Relaxed point defects in Tm2TiO5 (Pnma)

Each is one defect in a periodic cell, named by the atoms that it adds and removes. Nearby atoms may have rearranged, and its site needn't be the most stable one. Unless it was free, the lattice is the bulk crystal's, which may come from another functional.

One interstitial Ti atom (O60Ti13Tm24), loosely relaxed in HSE06:
97
Lattice="10.1788 0 0 0 10.8595 0 0 0 11.119" pbc="T T T"
Ti 10.148 7.312 0.024
O 2.269 0.922 0.5
O 2.26 4.535 0.485
O 1.837 8.104 0.508
Tm 3.708 2.719 0.623
Tm 3.726 10.021 0.649
Tm 3.713 6.299 0.655
O 4.79 8.16 1.122
O 5.051 0.892 1.154
O 4.992 4.53 1.161
O 7.686 4.554 1.244
O 7.838 0.889 1.27
Ti 8.447 2.691 1.306
O 7.37 8.074 1.282
Ti 8.515 9.702 1.301
Ti 8.333 6.392 1.392
O 10.168 2.736 1.726
O 10.171 6.263 1.726
O 10.14 10.069 2.065
Tm 1.199 0.929 2.522
O 2.558 2.735 2.54
Tm 1.223 4.519 2.508
O 2.507 6.361 2.553
Tm 1.177 8.241 2.599
O 2.562 9.974 2.55
Tm 6.382 0.875 3.026
O 7.621 2.727 3
O 7.602 9.875 2.989
Tm 6.3 4.511 3.066
O 7.569 6.345 3.113
Tm 6.212 8.146 3.124
O 5.091 2.702 3.846
O 5.049 6.307 3.858
O 5.09 9.99 3.878
Ti 3.373 2.717 4.246
Ti 3.332 6.334 4.246
O 2.674 0.925 4.283
O 2.676 4.524 4.28
O 2.701 8.172 4.313
Ti 3.367 9.99 4.262
O 10.147 0.958 4.441
O 10.133 4.527 4.397
O 10.123 8.125 4.44
Tm 8.825 2.718 4.929
Tm 8.803 6.33 4.926
Tm 8.829 9.965 4.871
O 7.406 0.905 5.035
O 7.381 4.495 5.052
O 7.38 8.164 5.051
O 2.823 2.72 6.067
O 2.81 6.323 6.062
O 2.814 9.992 6.065
Tm 1.387 0.923 6.194
Tm 1.399 4.52 6.181
Tm 1.402 8.157 6.191
O 0.071 2.732 6.739
O 0.081 6.328 6.7
O 0.074 9.962 6.716
Ti 6.858 0.905 6.848
O 7.536 2.707 6.841
Ti 6.838 4.503 6.845
O 7.492 6.321 6.792
Ti 6.85 8.16 6.841
O 7.532 9.965 6.819
O 5.133 0.916 7.234
O 5.12 4.507 7.235
O 5.135 8.16 7.247
Tm 3.899 2.712 8.042
Tm 3.934 6.331 8.014
O 2.658 8.15 8.026
Tm 3.923 9.979 8.023
O 2.603 0.905 8.116
O 2.621 4.537 8.098
Tm 8.959 6.303 8.483
O 7.67 8.13 8.538
O 7.675 0.897 8.565
Tm 8.987 2.711 8.618
O 7.663 4.529 8.564
Tm 8.967 9.957 8.589
O 0.07 4.528 9.314
O 0.04 8.143 9.282
O 0.046 0.89 9.391
Ti 1.835 8.172 9.715
Ti 1.763 0.908 9.805
O 2.437 2.723 9.826
Ti 1.776 4.536 9.778
O 2.547 6.356 9.824
O 5.277 6.312 9.95
O 2.507 9.955 9.852
O 5.199 9.97 9.937
O 5.178 2.727 9.959
Tm 6.413 8.184 10.428
Tm 6.556 0.88 10.527
Tm 6.464 4.464 10.477
O 7.925 2.719 10.6
O 8.336 6.457 10.596
O 7.945 9.896 10.613

O in place of one Tm atom (O61Ti12Tm23, charge +3), loosely relaxed in r2SCAN:
96
Lattice="10.1788 0 0 0 10.8595 0 0 0 11.119" pbc="T T T"
O 2.318 4.422 0.432
O 2.28 8.262 0.444
O 2.213 0.929 0.604
Tm 3.708 6.336 0.623
Tm 3.77 2.727 0.672
Tm 3.768 9.957 0.652
O 5.015 0.912 1.178
O 5.022 4.543 1.196
O 5.01 8.138 1.197
O 7.762 0.913 1.299
Ti 8.455 2.73 1.338
O 7.78 4.537 1.304
Ti 8.469 6.338 1.331
O 7.777 8.151 1.306
Ti 8.445 9.969 1.346
O 0.02 2.728 1.707
O 0.033 6.365 1.717
O 10.176 9.963 1.757
Tm 1.201 4.527 2.502
Tm 1.189 8.163 2.518
O 2.534 9.946 2.53
Tm 1.193 0.949 2.579
O 2.534 2.741 2.577
O 2.542 6.38 2.562
O 7.627 2.723 3.033
O 7.636 6.34 3.032
O 7.593 9.966 3.029
Tm 6.291 0.941 3.08
Tm 6.307 4.532 3.086
Tm 6.296 8.127 3.073
O 5.081 9.961 3.791
O 5.112 2.727 3.854
O 5.106 6.34 3.885
Ti 3.361 10.005 4.167
O 2.773 0.897 4.269
O 9.935 0.919 4.251
Ti 3.385 2.691 4.29
O 2.717 4.536 4.296
Ti 3.379 6.347 4.27
O 10.142 4.542 4.361
O 2.719 8.214 4.418
O 10.151 8.185 4.451
Tm 8.74 9.965 4.848
Tm 8.821 6.325 4.92
Tm 8.795 2.729 4.972
O 7.315 0.889 5.091
O 7.408 4.536 5.07
O 7.384 8.155 5.052
O 2.933 2.788 6.107
O 2.818 6.317 6.088
Tm 1.36 4.484 6.194
Tm 1.403 7.978 6.218
O 2.732 10.056 6.22
O 0.738 0.396 6.562
O 2.24 0.347 6.807
O 10.016 3.039 6.791
O 0.097 6.342 6.756
O 7.588 6.351 6.844
O 0.192 10.016 6.782
Ti 6.775 0.88 6.89
O 7.323 2.691 6.869
Ti 6.859 4.552 6.873
Ti 6.896 8.135 6.872
O 7.641 9.948 6.859
O 5.121 4.605 7.284
O 5.14 8.146 7.254
O 4.997 0.831 7.359
Tm 4.052 2.822 8.001
O 2.618 4.532 8.119
Tm 3.911 6.33 8.08
O 2.639 8.163 8.11
Tm 4.114 9.832 8.167
O 7.589 0.904 8.597
O 7.655 4.536 8.59
O 7.645 8.135 8.616
Tm 8.93 2.721 8.665
Tm 8.988 6.323 8.661
Tm 8.875 9.975 8.783
O 0.033 8.204 9.327
O 10.095 0.893 9.515
O 0.008 4.5 9.466
O 2.433 2.487 9.557
O 2.468 10.155 9.645
Ti 1.744 4.484 9.771
Ti 1.75 8.169 9.774
O 2.322 6.344 9.853
Ti 1.626 0.905 10.025
O 5.149 2.761 9.974
O 5.123 6.348 9.972
O 5.184 9.908 10.007
Tm 6.472 0.948 10.54
Tm 6.48 4.544 10.527
Tm 6.485 8.104 10.547
O 7.86 2.726 10.648
O 7.912 6.337 10.636
O 7.86 9.958 10.654

O in place of one Tm atom (O61Ti12Tm23, charge +1, atomic moments summing to 1.7 μB), loosely relaxed in r2SCAN:
96
Lattice="10.1788 0 0 0 10.8595 0 0 0 11.119" pbc="T T T"
O 2.331 0.901 0.489
O 2.286 4.527 0.511
O 2.277 8.136 0.518
Tm 3.727 2.737 0.605
Tm 3.698 6.317 0.63
Tm 3.72 9.939 0.614
O 5.033 0.913 1.187
O 5.052 4.524 1.175
O 5.018 8.123 1.172
O 7.754 0.893 1.304
Ti 8.459 2.697 1.338
O 7.812 4.521 1.296
Ti 8.462 6.343 1.311
O 7.768 8.156 1.268
Ti 8.444 9.957 1.327
O 0.018 6.354 1.709
O 0.012 2.639 1.795
O 10.162 9.996 1.823
Tm 1.376 0.889 2.389
O 2.559 2.75 2.51
Tm 1.193 4.514 2.498
Tm 1.245 8.139 2.503
O 2.561 9.934 2.546
O 2.531 6.271 2.559
O 7.633 2.713 3.036
Tm 6.323 4.53 3.049
O 7.627 6.35 3.013
Tm 6.246 8.11 3.038
O 7.562 9.932 2.996
Tm 6.277 0.914 3.069
O 5.132 2.729 3.831
O 5.1 6.303 3.836
O 5.136 9.937 3.881
O 2.82 0.917 4.235
Ti 3.395 2.67 4.195
Ti 3.372 6.292 4.25
O 2.689 8.095 4.231
Ti 3.398 9.958 4.302
O 2.68 4.477 4.356
O 10.102 4.579 4.36
O 10.118 8.18 4.439
O 0.063 0.787 4.625
Tm 8.627 9.815 4.836
Tm 8.801 6.347 4.94
O 7.486 0.891 5.041
Tm 8.724 2.848 5.013
O 7.372 4.556 5.07
O 7.313 8.115 5.051
O 0.686 0.58 5.869
O 2.883 2.785 6.056
O 2.831 6.339 6.074
Tm 1.531 8.07 6.138
O 2.95 9.796 6.059
Tm 1.298 4.551 6.231
O 0.145 10.321 6.457
O 0.078 6.388 6.737
O 7.383 2.712 6.842
O 10.015 3.076 6.771
O 7.676 9.911 6.847
Ti 6.863 0.877 6.859
Ti 6.803 4.542 6.904
O 7.538 6.344 6.862
Ti 6.84 8.126 6.917
O 5.136 0.86 7.219
O 5.072 4.555 7.277
O 5.125 8.119 7.334
Tm 3.867 9.972 8.038
Tm 3.899 2.703 8.098
O 2.553 4.516 8.101
Tm 3.878 6.325 8.087
O 2.558 8.136 8.107
O 2.688 0.923 8.161
O 7.629 0.908 8.588
Tm 8.955 2.734 8.646
O 7.632 4.531 8.595
Tm 8.974 6.336 8.642
O 7.646 8.147 8.622
Tm 8.906 9.992 8.779
O 0.007 0.906 9.37
O 0.001 8.2 9.351
O 10.156 4.548 9.472
Ti 1.764 0.917 9.743
Ti 1.723 4.531 9.819
O 2.409 6.337 9.847
Ti 1.733 8.152 9.809
O 2.399 9.943 9.848
O 2.41 2.734 9.859
O 5.161 2.72 9.954
O 5.144 6.32 9.967
O 5.159 9.953 9.97
Tm 6.444 0.919 10.514
Tm 6.492 4.528 10.519
Tm 6.44 8.123 10.499
O 7.888 2.703 10.647
O 7.893 6.337 10.623
O 7.887 9.972 10.628

O in place of one Tm atom (O61Ti12Tm23, charge -1), loosely relaxed in r2SCAN:
96
Lattice="10.1788 0 0 0 10.8595 0 0 0 11.119" pbc="T T T"
O 2.31 0.9 0.503
O 2.307 4.573 0.52
O 2.277 8.134 0.512
Tm 3.68 2.732 0.645
Tm 3.707 6.348 0.629
Tm 3.688 9.959 0.623
O 5.024 0.909 1.161
O 5.036 4.543 1.162
O 5.022 8.155 1.17
O 7.757 0.912 1.259
Ti 8.445 2.728 1.291
O 7.766 4.543 1.258
Ti 8.439 6.346 1.289
O 7.747 8.156 1.261
Ti 8.431 9.967 1.298
O 0.013 2.754 1.608
O 10.176 6.36 1.671
O 10.165 9.92 1.669
Tm 1.198 0.946 2.505
O 2.493 2.734 2.544
Tm 1.216 4.534 2.484
Tm 1.199 8.133 2.493
O 2.492 9.929 2.533
O 2.527 6.379 2.551
O 7.604 2.731 2.986
O 7.611 6.348 2.998
O 7.57 9.955 2.986
Tm 6.28 0.937 3.055
Tm 6.304 4.52 3.052
Tm 6.28 8.144 3.055
O 5.092 2.739 3.821
O 5.093 6.323 3.844
O 5.036 9.958 3.827
O 9.907 0.928 4.075
O 2.772 0.902 4.215
O 2.65 4.543 4.235
Ti 3.359 6.308 4.248
Ti 3.296 10.01 4.202
Ti 3.357 2.697 4.296
O 10.107 4.547 4.319
O 10.126 8.126 4.377
O 2.705 8.158 4.356
Tm 8.834 10.027 4.796
Tm 8.842 2.7 4.923
Tm 8.784 6.316 4.91
O 7.345 0.883 5.03
O 7.381 4.527 5.038
O 7.366 8.17 5.02
O 2.964 2.845 6.07
O 2.819 6.295 6.073
O 2.512 9.983 6.146
Tm 1.377 4.444 6.18
Tm 1.386 7.957 6.165
O 1.324 10.82 6.434
O 0.049 6.33 6.72
O 0.189 9.899 6.679
Ti 6.842 0.864 6.844
O 7.378 2.689 6.837
O 10.014 3.066 6.751
O 7.511 6.36 6.817
Ti 6.862 8.177 6.837
O 7.732 9.947 6.809
Ti 6.825 4.521 6.852
O 5.113 0.772 7.185
O 5.108 8.207 7.208
O 5.105 4.59 7.28
Tm 3.869 2.731 8.038
O 2.552 4.542 8.123
Tm 3.884 6.335 8.058
O 2.566 8.137 8.088
Tm 3.883 9.96 8.136
O 2.827 0.923 8.329
O 7.633 0.895 8.584
Tm 8.963 2.732 8.597
O 7.641 4.536 8.564
Tm 8.944 6.332 8.611
O 7.634 8.164 8.578
Tm 8.953 9.988 8.711
O 0.014 0.911 9.35
O 10.167 8.144 9.386
O 10.148 4.571 9.475
Ti 1.761 0.93 9.803
Ti 1.714 4.55 9.829
O 2.438 6.351 9.843
Ti 1.725 8.135 9.811
O 2.358 2.767 9.888
O 5.146 6.359 9.942
O 2.372 9.918 9.867
O 5.137 2.738 9.953
O 5.135 9.942 9.962
Tm 6.448 0.941 10.491
Tm 6.462 4.53 10.482
Tm 6.462 8.14 10.489
O 7.856 2.726 10.607
O 7.878 6.35 10.597
O 7.874 9.964 10.601

O in place of one Tm atom (O61Ti12Tm23, charge -3), loosely relaxed in r2SCAN:
96
Lattice="10.1788 0 0 0 10.8595 0 0 0 11.119" pbc="T T T"
O 2.335 0.932 0.491
O 2.338 4.564 0.499
O 2.344 8.159 0.504
Tm 3.7 2.738 0.637
Tm 3.734 6.357 0.625
Tm 3.701 9.993 0.639
O 5.052 0.937 1.165
O 5.063 4.557 1.16
O 5.045 8.167 1.173
O 7.768 0.936 1.256
Ti 8.462 2.745 1.286
O 7.781 4.561 1.257
Ti 8.461 6.369 1.276
O 7.771 8.18 1.253
Ti 8.46 9.991 1.287
O 0.028 2.76 1.588
O 0.024 6.361 1.617
O 0.023 9.96 1.586
Tm 1.24 0.93 2.529
O 2.508 2.752 2.533
Tm 1.23 4.542 2.468
O 2.529 6.351 2.494
Tm 1.238 8.171 2.464
O 2.502 9.967 2.532
O 7.643 2.753 2.993
O 7.655 6.369 2.997
O 7.64 9.977 2.996
Tm 6.321 0.941 3.063
Tm 6.341 4.549 3.056
Tm 6.318 8.174 3.055
O 5.121 2.761 3.801
O 5.101 6.35 3.8
O 5.113 9.972 3.795
O 9.936 0.924 4.1
O 2.819 0.927 4.213
O 2.652 4.568 4.223
Ti 3.359 6.345 4.213
O 2.662 8.133 4.207
Ti 3.382 2.706 4.284
O 10.115 4.554 4.288
O 10.129 8.167 4.277
Ti 3.374 10.007 4.28
Tm 8.883 2.705 4.929
Tm 8.85 6.375 4.932
Tm 8.828 9.99 4.899
O 7.359 0.934 5.048
O 7.398 4.569 5.038
O 7.352 8.177 5.022
O 2.869 6.369 6.047
O 3.034 2.895 6.056
Tm 1.456 8.137 6.141
O 3.012 9.791 6.051
Tm 1.4 4.492 6.157
O 10.077 3.062 6.747
O 0.139 6.241 6.691
O 0.076 10.073 6.708
O 7.44 2.753 6.837
O 7.592 6.386 6.819
O 7.447 10.014 6.844
Ti 6.81 0.951 6.862
Ti 6.864 4.574 6.858
Ti 6.867 8.193 6.863
O 9.612 8.71 6.871
O 5.092 0.93 7.277
O 5.144 4.615 7.317
O 5.139 8.129 7.302
Tm 3.846 2.723 8.04
Tm 3.88 6.365 8.05
Tm 3.839 9.997 8.033
O 2.557 4.566 8.11
O 2.52 8.157 8.103
O 2.681 0.931 8.218
O 7.661 0.945 8.571
Tm 8.997 2.758 8.586
O 7.695 4.582 8.566
Tm 9.014 6.399 8.58
O 7.612 8.162 8.617
Tm 8.94 9.967 8.651
O 10.168 0.932 9.416
O 10.167 4.593 9.489
O 10.154 8.162 9.574
Ti 1.744 0.934 9.784
Ti 1.735 4.564 9.817
O 2.439 6.366 9.85
Ti 1.731 8.168 9.837
O 2.382 2.77 9.863
O 5.153 6.361 9.949
O 2.386 9.954 9.863
O 5.146 2.757 9.951
O 5.141 9.98 9.957
Tm 6.459 0.947 10.476
Tm 6.486 4.555 10.471
Tm 6.456 8.172 10.487
O 7.871 2.751 10.601
O 7.889 6.364 10.594
O 7.866 9.993 10.599

O in place of one Tm atom (O61Ti12Tm23, charge -2, atomic moments summing to 0.9 μB), loosely relaxed in r2SCAN:
96
Lattice="10.1788 0 0 0 10.8595 0 0 0 11.119" pbc="T T T"
O 2.444 0.905 0.387
O 2.326 4.537 0.484
O 2.324 8.133 0.484
Tm 3.675 2.685 0.635
Tm 3.708 6.337 0.615
Tm 3.674 9.984 0.634
O 5.122 0.904 1.184
Ti 8.49 2.756 1.249
O 7.706 4.548 1.235
O 5.036 4.551 1.153
O 5.036 8.12 1.156
O 7.705 8.122 1.234
Ti 8.49 9.913 1.249
O 7.869 0.905 1.263
Ti 8.453 6.335 1.278
O -0.001 3.053 1.406
O 0 9.618 1.406
O 0.004 6.336 1.682
O 2.666 2.807 2.541
Tm 1.246 4.487 2.484
O 2.544 6.335 2.531
Tm 1.247 8.184 2.484
O 2.666 9.864 2.54
Tm 6.391 0.906 3.032
O 7.687 2.748 3.002
Tm 6.295 4.531 3.011
O 7.64 6.335 2.998
Tm 6.296 8.138 3.012
O 7.688 9.922 3.003
O 5.18 2.741 3.847
O 5.09 6.335 3.835
O 5.179 9.929 3.848
O 0.334 0.237 4.204
O 0.338 1.59 4.19
Ti 3.408 2.703 4.192
Ti 3.407 9.967 4.192
O 2.659 4.552 4.321
Ti 3.344 6.335 4.253
O 2.659 8.119 4.321
O 3.029 0.905 4.423
O 10.098 4.558 4.39
O 10.1 8.113 4.389
Tm 8.815 6.336 4.915
O 7.581 0.906 5.04
Tm 8.708 2.867 4.955
O 7.341 4.571 5.048
O 7.341 8.101 5.048
Tm 8.709 9.803 4.956
O 2.782 2.757 6.081
O 2.78 6.335 6.091
O 2.782 9.913 6.081
Tm 1.558 0.907 6.17
Tm 1.386 4.516 6.169
Tm 1.385 8.154 6.17
O 0.013 2.688 6.709
O 0.035 6.335 6.733
O 0.013 9.98 6.71
Ti 6.83 0.905 6.835
O 7.427 2.739 6.816
O 7.49 6.335 6.838
O 7.426 9.931 6.815
Ti 6.781 4.551 6.873
Ti 6.781 8.119 6.872
O 5.094 0.905 7.211
O 5.052 4.549 7.266
O 5.052 8.121 7.265
O 2.583 0.906 8.106
Tm 3.856 2.728 8.052
O 2.539 4.533 8.112
Tm 3.823 6.336 8.064
O 2.539 8.137 8.112
Tm 3.855 9.942 8.052
O 7.641 0.904 8.528
Tm 8.963 2.707 8.616
O 7.631 4.523 8.551
Tm 8.956 6.335 8.611
O 7.63 8.147 8.552
Tm 8.964 9.962 8.616
O 10.14 0.905 9.441
O 10.148 4.528 9.384
O 10.148 8.142 9.384
Ti 1.727 0.906 9.835
O 2.365 2.733 9.803
Ti 1.705 4.521 9.822
O 2.375 6.335 9.834
Ti 1.706 8.149 9.822
O 2.364 9.938 9.802
O 5.13 2.71 9.916
O 5.129 6.333 9.919
O 5.131 9.962 9.917
Tm 6.478 0.906 10.512
Tm 6.442 4.52 10.483
Tm 6.439 8.148 10.483
O 7.849 2.721 10.566
O 7.881 6.335 10.574
O 7.848 9.948 10.566

O in place of one Tm atom (O61Ti12Tm23, atomic moments summing to 0.9 μB), loosely relaxed in r2SCAN:
96
Lattice="10.1788 0 0 0 10.8595 0 0 0 11.119" pbc="T T T"
O 2.34 0.898 0.488
O 2.297 4.531 0.503
O 2.273 8.14 0.505
Tm 3.717 2.739 0.615
Tm 3.701 6.326 0.621
Tm 3.718 9.934 0.614
O 5.028 0.912 1.194
O 5.05 4.527 1.176
O 5.023 8.127 1.171
O 7.735 0.897 1.311
Ti 8.454 2.693 1.347
O 7.803 4.514 1.297
Ti 8.454 6.335 1.314
O 7.772 8.157 1.275
Ti 8.436 9.967 1.335
O 0.008 6.355 1.694
O 0.004 2.631 1.795
O 10.15 10.011 1.825
Tm 1.411 0.903 2.412
O 2.555 2.751 2.525
Tm 1.214 4.513 2.488
O 2.525 6.324 2.508
Tm 1.232 8.146 2.493
O 2.553 9.909 2.526
O 7.632 2.707 3.047
O 7.631 6.345 3.021
Tm 6.248 8.11 3.042
O 7.56 9.941 3.006
Tm 6.244 0.925 3.089
Tm 6.309 4.522 3.061
O 5.09 6.304 3.806
O 5.129 2.749 3.878
O 5.129 9.927 3.878
O 2.851 0.901 4.159
O 2.623 4.539 4.245
Ti 3.353 6.297 4.209
O 2.66 8.099 4.23
Ti 3.376 2.695 4.299
Ti 3.383 9.975 4.292
O 10.092 4.556 4.35
O 10.108 8.178 4.435
O 0.07 0.779 4.64
Tm 8.629 9.814 4.839
Tm 8.827 6.33 4.949
O 7.486 0.892 5.049
Tm 8.734 2.851 5.014
O 7.373 4.554 5.08
O 7.314 8.109 5.058
O 0.69 0.575 5.895
O 2.928 2.833 6.06
O 2.859 6.331 6.058
Tm 1.537 8.062 6.132
O 2.936 9.812 6.056
Tm 1.406 4.498 6.183
O 0.138 10.305 6.468
O 0.096 6.388 6.737
O 7.396 2.708 6.85
O 10.04 3.063 6.774
Ti 6.864 0.875 6.863
Ti 6.815 4.541 6.917
O 7.552 6.34 6.868
Ti 6.845 8.12 6.92
O 7.672 9.909 6.851
O 5.141 0.839 7.216
O 5.099 4.579 7.316
O 5.13 8.118 7.333
Tm 3.847 2.695 8.018
Tm 3.856 9.968 8.033
O 2.546 4.535 8.116
Tm 3.878 6.327 8.088
O 2.553 8.135 8.103
O 2.683 0.9 8.191
O 7.629 0.905 8.591
O 7.651 4.525 8.601
Tm 8.996 6.332 8.638
O 7.65 8.143 8.624
Tm 8.967 2.728 8.659
Tm 8.908 9.99 8.778
O 0 0.898 9.373
O 10.175 8.2 9.357
O 10.153 4.545 9.491
Ti 1.761 0.911 9.751
Ti 1.723 4.532 9.819
O 2.408 6.343 9.848
Ti 1.731 8.151 9.808
O 2.38 2.732 9.855
O 2.395 9.934 9.855
O 5.152 2.715 9.95
O 5.152 6.33 9.963
O 5.159 9.951 9.963
Tm 6.427 0.927 10.516
Tm 6.476 4.517 10.515
Tm 6.445 8.126 10.505
O 7.889 2.698 10.649
O 7.891 6.333 10.624
O 7.889 9.976 10.631

O in place of one Tm atom (O61Ti12Tm23, charge +2, atomic moments summing to 0.8 μB), loosely relaxed in r2SCAN:
96
Lattice="10.1788 0 0 0 10.8595 0 0 0 11.119" pbc="T T T"
O 2.329 4.414 0.429
O 2.295 8.269 0.438
O 2.248 0.934 0.579
Tm 3.704 6.34 0.618
Tm 3.777 9.955 0.628
Tm 3.79 2.74 0.674
O 5.026 0.91 1.183
O 5.033 4.549 1.199
O 5.017 8.144 1.195
O 7.758 0.914 1.315
Ti 8.46 2.727 1.345
O 7.781 4.535 1.31
Ti 8.467 6.34 1.337
O 7.772 8.157 1.315
Ti 8.447 9.973 1.355
O 0.025 2.701 1.714
O 0.031 6.368 1.706
O 0.002 9.985 1.753
Tm 1.278 0.952 2.528
Tm 1.223 4.524 2.497
O 2.539 6.394 2.527
Tm 1.198 8.163 2.505
O 2.545 9.939 2.507
O 2.545 2.739 2.56
O 7.635 6.345 3.041
Tm 6.303 0.943 3.098
O 7.643 2.723 3.053
Tm 6.314 4.53 3.093
Tm 6.294 8.129 3.078
O 7.614 9.962 3.055
O 5.087 9.969 3.806
O 5.11 2.73 3.86
O 5.101 6.33 3.869
O 2.758 0.897 4.245
Ti 3.355 10.008 4.163
O 9.964 0.923 4.256
Ti 3.374 2.707 4.315
O 10.129 4.546 4.344
O 2.668 4.552 4.25
Ti 3.367 6.32 4.252
O 2.716 8.193 4.374
O 10.142 8.173 4.43
Tm 8.829 6.318 4.931
Tm 8.729 9.91 4.896
Tm 8.782 2.802 5.018
O 7.364 0.888 5.1
O 7.392 4.552 5.089
O 7.376 8.148 5.069
O 2.966 2.839 6.104
O 2.831 6.315 6.083
Tm 1.385 4.464 6.194
Tm 1.417 7.978 6.194
O 2.727 9.982 6.152
O 0.723 0.324 6.563
O 2.227 0.287 6.766
O 9.994 3.082 6.786
O 0.096 6.356 6.756
O 0.175 9.926 6.831
Ti 6.775 0.885 6.892
O 7.297 2.701 6.884
Ti 6.85 4.564 6.901
O 7.586 6.357 6.858
Ti 6.878 8.132 6.892
O 7.617 9.942 6.869
O 4.997 0.833 7.341
O 5.12 4.628 7.316
O 5.124 8.151 7.266
Tm 4.031 2.834 7.972
O 2.611 4.544 8.132
Tm 3.89 6.338 8.09
O 2.618 8.158 8.117
Tm 4.059 9.848 8.132
O 7.597 0.904 8.593
Tm 8.939 2.732 8.649
O 7.661 4.546 8.604
O 7.648 8.136 8.623
Tm 8.998 6.324 8.663
Tm 8.885 9.974 8.78
O 0.013 8.196 9.387
O 10.09 0.9 9.527
O 2.424 2.492 9.54
O 0.002 4.505 9.486
O 2.457 10.155 9.646
Ti 1.741 4.49 9.777
Ti 1.74 8.167 9.781
O 2.319 6.345 9.866
Ti 1.627 0.911 10.004
O 5.152 2.755 9.972
O 5.126 6.356 9.975
O 5.172 9.913 9.975
Tm 6.48 0.949 10.538
Tm 6.484 4.538 10.528
Tm 6.486 8.116 10.547
O 7.904 6.344 10.642
O 7.865 2.724 10.653
O 7.859 9.965 10.662

O in place of one Tm atom (O61Ti12Tm23, charge +2, atomic moments summing to 0.8 μB), loosely relaxed in HSE06:
96
Lattice="10.1788 0 0 0 10.8595 0 0 0 11.119" pbc="T T T"
O 2.348 4.393 0.398
O 2.312 8.258 0.429
O 2.275 0.958 0.553
Tm 3.706 6.341 0.611
Tm 3.783 9.957 0.622
Tm 3.814 2.742 0.698
O 5.047 0.905 1.181
O 5.044 4.553 1.199
O 5.024 8.149 1.189
O 7.769 0.916 1.331
O 7.783 4.54 1.323
Ti 8.457 6.345 1.346
O 7.769 8.161 1.327
Ti 8.45 2.732 1.352
Ti 8.441 9.974 1.36
O 0.005 2.714 1.701
O 0.008 6.371 1.713
O 10.167 9.983 1.727
Tm 1.283 0.961 2.479
Tm 1.223 4.527 2.496
O 2.527 6.383 2.522
Tm 1.209 8.165 2.496
O 2.54 9.954 2.492
O 2.536 2.745 2.557
O 7.62 6.35 3.045
Tm 6.31 0.943 3.104
O 7.629 2.731 3.057
Tm 6.306 4.536 3.096
Tm 6.285 8.134 3.08
O 7.612 9.962 3.068
O 5.063 9.995 3.824
O 5.084 2.719 3.859
O 5.081 6.334 3.87
Ti 3.337 10.031 4.146
O 2.701 0.9 4.234
O 9.936 0.933 4.2
O 2.669 4.55 4.246
Ti 3.359 6.324 4.24
Ti 3.359 2.701 4.31
O 10.124 4.554 4.344
O 2.715 8.201 4.339
O 10.138 8.181 4.429
Tm 8.825 6.322 4.943
Tm 8.707 9.89 4.922
Tm 8.75 2.825 5.036
O 7.383 0.892 5.123
O 7.38 4.564 5.101
O 7.368 8.149 5.083
O 2.973 2.839 6.092
O 2.837 6.326 6.064
O 2.761 9.962 6.126
Tm 1.378 4.468 6.185
Tm 1.42 7.988 6.174
O 0.82 0.233 6.525
O 0.098 6.359 6.745
O 2.173 0.164 6.845
O 9.966 3.111 6.786
Ti 6.782 0.892 6.908
O 7.264 2.712 6.892
Ti 6.852 4.574 6.919
O 7.584 6.361 6.87
Ti 6.883 8.13 6.912
O 0.179 9.878 6.894
O 7.594 9.941 6.885
O 5.134 4.642 7.321
O 5.144 8.143 7.283
O 5.016 0.831 7.352
Tm 4.037 2.841 7.959
O 2.617 4.55 8.118
Tm 3.883 6.343 8.084
O 2.616 8.162 8.115
Tm 4.069 9.837 8.134
O 7.618 0.911 8.588
O 7.669 4.551 8.609
O 7.662 8.138 8.627
Tm 8.951 2.742 8.652
Tm 9.005 6.328 8.664
Tm 8.896 9.974 8.784
O 0.027 8.186 9.422
O 10.115 0.896 9.523
O 2.404 2.47 9.472
O 0.024 4.511 9.479
O 2.471 10.145 9.664
Ti 1.754 4.488 9.76
Ti 1.747 8.163 9.779
O 2.32 6.341 9.854
Ti 1.643 0.906 9.988
O 5.142 2.759 9.981
O 5.122 6.359 9.977
O 5.177 9.912 9.976
Tm 6.489 0.951 10.545
Tm 6.488 4.545 10.536
Tm 6.491 8.114 10.557
O 7.862 2.728 10.665
O 7.904 6.344 10.653
O 7.857 9.97 10.674
